Relaxed surfaces of Ba4Al6O13 (I-43m)

Miller indices refer to the conventional cell with roughly a = 9.3 Å. A slab's termination, or an adsorbate's site, needn't be the most stable one. Unless it was free, the lattice is the bulk crystal's, which may come from another functional.

A (510) slab (36 Al, 24 Ba and 78 O atoms), relaxed in r2SCAN with the first 55 atoms held:
138
Lattice="9.3179 0 0 -4.659 23.7561 0 0 0 28.0339" pbc="T T F"
Al 2.329 8.223 11.911
Al 6.988 8.223 11.911
O 8.842 2.001 12.099
O 7.912 6.752 12.102
Ba 6.192 1.851 12.199
O -3.253 17.169 12.266
Al 0 10.508 12.367
Al 0 22.386 12.367
O 3.253 18.103 12.453
O 0.476 4.757 12.651
O 1.406 9.508 12.653
Ba 3.126 4.857 12.801
O 4.659 12.792 12.824
Ba 3.126 20.726 12.848
O 1.406 16.075 12.995
O 0.476 20.826 12.998
O 3.253 7.481 13.195
Al 0 3.198 13.281
Al 0 15.076 13.281
O 6.064 8.414 13.382
Ba -3.126 23.733 13.449
O -1.406 18.832 13.547
O -0.476 23.583 13.549
Al -2.329 17.36 13.738
Al 2.329 17.36 13.738
O -0.476 11.138 13.927
O -1.406 15.889 13.929
Ba 6.192 10.988 14.027
O 1.406 2.55 14.094
Al 4.659 7.766 14.195
Al 0 19.645 14.195
O 7.912 3.484 14.281
O 0.476 13.894 14.478
O 1.406 18.645 14.48
Ba 3.126 13.994 14.628
Ba 7.785 6.107 14.675
O 4.659 21.929 14.652
O 6.064 1.456 14.823
O 5.135 6.207 14.825
O 3.253 16.618 15.023
Al 4.659 0.457 15.109
Al 0 12.335 15.109
O -3.253 17.551 15.21
Ba 1.533 9.113 15.277
O 3.253 4.213 15.374
O 4.183 8.963 15.377
Al 2.329 2.741 15.565
Al 6.988 2.741 15.565
O 3.253 1.27 15.757
O -0.476 20.275 15.754
O 1.406 11.687 15.921
Ba -3.126 20.125 15.854
Al 4.659 5.025 16.022
Al 4.659 16.903 16.022
O -1.406 12.621 16.108
O 2.028 4.682 8.495
O 4.422 7.368 8.537
Ba 2.07 7.192 8.622
Ba 3.545 2.504 9.042
Al 0.673 4.091 9.293
O 5.004 10.426 9.257
O -2.969 21.36 9.343
O 3.396 0.199 9.448
Ba -1.899 10.756 9.369
O 0.796 2.426 9.58
Al 4.682 8.758 9.617
O -1.585 13.092 9.744
Ba 6.023 5.671 9.783
O 1.556 13.666 9.818
Al 4.848 20.767 9.824
O 3.3 21.481 9.843
O 7.688 0.788 9.88
O -0.516 5.148 9.921
Al -2.332 22.837 10.156
Al 2.564 22.968 10.23
Ba 1.855 15.937 10.373
O 4.271 16.346 10.378
O 6.056 8.057 10.479
O 3.161 8.861 10.524
Al -0.007 13.234 10.519
Al -0.059 1.271 10.557
Ba 3.115 11.676 10.77
O 5.003 19.35 10.763
O -3.818 23.545 10.887
O 4.776 3.698 11.005
O 0.416 11.632 11.127
Ba -1.67 19.507 11.112
O 1.412 6.884 11.165
Ba 6.2 14.523 11.371
Al 4.612 17.665 11.422
Al -0.023 5.943 11.466
O -1.507 22.035 11.532
O 1.483 22.874 11.538
O -1.42 9.692 11.746
O -0.398 14.501 11.695
O 0.508 22.962 16.233
O 6.068 4.033 16.305
O 0.078 7.219 16.422
Ba 3.055 23.321 16.362
Ba -1.519 15.212 16.544
O 5.518 11.178 16.586
O 8.048 1.982 16.743
O 4.958 15.295 16.698
Al 4.606 9.71 16.908
Al -0.08 21.494 16.933
O 1.491 2.847 17.068
Ba 1.39 18.165 17.12
Al 2.505 11.704 17.215
O 4.346 18.073 17.317
Al -2.32 11.842 17.41
O 4.163 5.818 17.547
O 3.267 13.194 17.506
Ba 1.405 5.453 17.637
O 3.029 10.152 17.597
Al 4.848 13.837 17.596
O -0.212 16.809 17.645
Al -0.019 2.518 17.875
O 5.448 8.529 17.851
O -1.563 21.747 17.861
O 1.143 20.92 18.059
O -1.379 10.67 18.216
O 6.289 13.275 18.232
Al 5.21 6.928 18.332
Ba 3.243 0.974 18.438
Ba -1.228 8.402 18.543
O -0.356 3.984 18.688
Al 4.553 18.924 18.735
O 0.252 1.075 18.89
O -3.328 19.795 18.882
Ba 6.449 3.846 19.096
Al 2.467 20.963 19.067
Al -2.566 21.28 19.118
O 3.407 22.369 19.102
O 5.024 1.914 19.291
O 6.395 6.424 19.389
O 3.163 19.487 19.528
Al 4.733 23.337 19.564
O -3.216 22.483 20.112

A (321) slab (30 Al, 20 Ba and 65 O atoms), relaxed in r2SCAN with the first 38 atoms held:
115
Lattice="8.0696 0 0 -2.6899 20.129 0 0 0 28.1348" pbc="T T F"
O 6.728 5.323 11.995
Ba 1.805 5.278 12.226
Al 6.725 3.594 12.258
Al 1.345 13.659 12.258
O 2.69 18.691 12.258
Ba 5.345 18.691 12.258
O 0.275 3.175 12.764
Al 1.345 1.797 12.881
Al 6.725 6.829 12.881
O 2.965 2.445 12.991
Ba 4.495 9.61 13.11
O 1.348 9.788 13.264
O -1.898 15.814 13.255
O 5.655 3.007 13.509
O 0.275 7.032 13.506
Ba 4.495 13.868 13.929
O 2.965 7.625 13.988
O 1.348 13.645 14.006
Al 4.035 3.235 14.126
Al 1.345 8.267 14.126
O 3.482 4.889 14.248
O 0.792 0.864 14.252
O 5.655 6.911 14.261
O -1.342 18.263 14.485
Al 4.035 6.47 14.748
Ba -0.035 11.502 14.748
O 5.38 11.502 14.748
Al -1.345 16.535 14.748
Ba 1.805 18.218 14.716
O 0.275 16.115 15.254
Al 1.345 14.737 15.371
Al -1.345 19.77 15.371
O 2.965 15.385 15.482
Ba 7.185 2.421 15.6
O 0.792 8.625 15.745
O 4.038 2.599 15.754
O 5.655 15.947 16
O 0.275 19.972 15.996
O -1.493 16.588 8.177
Ba 1.078 3.886 8.326
O 6.485 3.867 8.273
O 3.041 9.831 8.556
Al 3.771 0.205 8.67
O 2.442 1.228 8.825
Ba 1.541 7.991 8.822
O 5.254 0.963 8.932
O 0.656 18.664 8.983
Al -1.001 17.986 9.108
Al 6.336 2.404 9.196
O 7.023 7.617 9.168
O -0.089 1.889 9.323
Al 5.683 15.867 9.445
O 4.365 12.462 9.515
O 3.981 15.528 9.494
O -2.139 19.197 9.497
Ba 5.406 5.699 9.609
Ba -1.013 12.024 9.637
O 2.342 5.569 9.68
Al 3.904 10.718 9.724
Al 1.039 0.714 9.782
O 5.568 10.145 10.131
Al 4.104 13.937 10.328
Al 6.744 8.83 10.363
O 0.214 9.759 10.521
Ba 2.059 16.944 10.55
O 5.926 14.442 10.667
O -1.386 16.919 10.666
O 5.935 2.888 10.849
O 3.008 10.637 11.264
O 1.425 0.692 11.512
Ba 4.531 0.971 11.702
Al 1.32 10.518 11.659
O 3.038 13.984 11.717
O 0.508 15.075 11.66
Al -1.14 15.509 11.723
O 0.581 12.16 11.806
O 6.182 8.124 11.86
O 5.663 0.292 16.253
Ba 7.109 6.71 16.343
Al 4.099 1.028 16.529
O 4.185 6.542 16.497
Al 4.028 16.231 16.587
O 3.436 17.834 16.743
O -2.408 19.798 16.715
O 0.822 13.833 16.777
O 0.017 4.514 16.962
Ba 4.271 10.805 16.988
O 1.261 11.057 17.085
Al 1.273 9.279 17.283
Al 4.049 19.447 17.258
Ba 2.831 4.41 17.478
O 2.932 8.926 17.596
Al 1.363 12.596 17.886
Al 3.723 7.395 17.996
Ba -0.738 15.699 18.056
O 3.936 1.256 18.291
O 3.066 12.793 18.315
O 3.998 15.598 18.271
O 0.061 8.727 18.414
O 6.969 1.996 18.528
O 5.35 8.027 18.515
Al 4.164 13.985 18.705
Al 5.3 2.221 18.774
O 2.711 6.344 18.865
Al 6.578 9.09 18.882
Ba -1.168 19.877 18.878
O 0.101 17.702 19.041
O 4.216 19.209 18.983
O 4.971 3.827 19.174
Ba 7.418 4.393 19.235
O 6.162 10.737 19.177
O 0.333 12.789 19.294
O 5.684 13.556 19.318
Al -1.255 12.283 19.372
Ba 2.544 17.636 19.461
